Relaxed structures from a DFT study of the gas-phase reaction HfCpCl3 + cyclo[CH2SiH2CH2SiH2] → Hf(CH2SiH2CH2SiH2(cyclo[CHCHCHCHCH]))Cl3; second reactant: a molecular model of a carbosilane ring of two Si, surface modeled: a low-k organosilicate

They can include metastable forms and fragments. Learned potentials proposed many of the starting structures.

A free molecule (7 C, 3 Cl, 13 H, 1 Hf and 2 Si atoms, singlet), relaxed in ωB97X-D3(BJ):
26
pbc="F F F"
Hf -1.611 1.27 -1.823
C -1.85 -0.722 -0.979
H -0.893 -1.225 -1.216
H -2.656 -1.243 -1.525
Si -2.165 -0.87 0.846
H -1.836 -2.241 1.332
H -3.61 -0.633 1.108
C -1.163 0.362 1.861
H -0.859 -0.109 2.81
H -1.814 1.214 2.111
Si 0.345 1.022 1.014
H 0.705 2.39 1.456
H 0.149 1.106 -0.472
C 1.84 -0.13 1.138
H 2.129 -0.201 2.199
C 2.838 0.461 0.198
H 3.378 1.392 0.382
C 2.882 -0.297 -0.928
H 3.466 -0.083 -1.825
C 2.002 -1.449 -0.762
H 1.844 -2.227 -1.513
C 1.419 -1.394 0.465
H 0.721 -2.117 0.892
Cl -2.1 2.971 -0.268
Cl -3.429 1.35 -3.281
Cl 0.267 1.404 -3.221
